Relaxed crystal structures

PdAu (R-3m), relaxed in r2SCAN:
{"group": "R-3m", "cell": {"a": 2.853, "c": 13.779}, "sites": [["Pd", "3a", 0, 0, 0], ["Au", "3b", 0, 0, 0.5]]}

PtAu (R-3m), relaxed in r2SCAN:
{"group": "R-3m", "cell": {"a": 2.828, "c": 28.274}, "sites": [["Pt", "6c", 0, 0, 0.3736], ["Au", "6c", 0, 0, 0.1236]]}

PtAu (P4/nmm), relaxed in r2SCAN:
{"group": "P4/nmm", "origin": 2, "cell": {"a": 2.821, "c": 8.224}, "sites": [["Pt", "2c", 0.25, 0.25, 0.1178], ["Au", "2c", 0.25, 0.25, 0.6311]]}

PdAu (P-6m2), relaxed in r2SCAN:
{"group": "P-6m2", "cell": {"a": 2.83, "c": 4.685}, "sites": [["Pd", "1a", 0, 0, 0], ["Au", "1d", "1/3", "2/3", 0.5]]}

PtAu (R-3m), relaxed in r2SCAN:
{"group": "R-3m", "cell": {"a": 2.823, "c": 14.176}, "sites": [["Pt", "3a", 0, 0, 0], ["Au", "3b", 0, 0, 0.5]]}

TcAuZn2 (P4/mmm), relaxed in r2SCAN:
{"group": "P4/mmm", "cell": {"a": 2.722, "c": 7.984}, "sites": [["Tc", "1a", 0, 0, 0], ["Au", "1b", 0, 0, 0.5], ["Zn", "2h", 0.5, 0.5, 0.2406]]}

Pt2CuAu (R-3m), relaxed in r2SCAN:
{"group": "R-3m", "cell": {"a": 2.771, "c": 27.074}, "sites": [["Cu", "3a", 0, 0, 0], ["Au", "3b", 0, 0, 0.5], ["Pt", "6c", 0, 0, 0.2569]]}
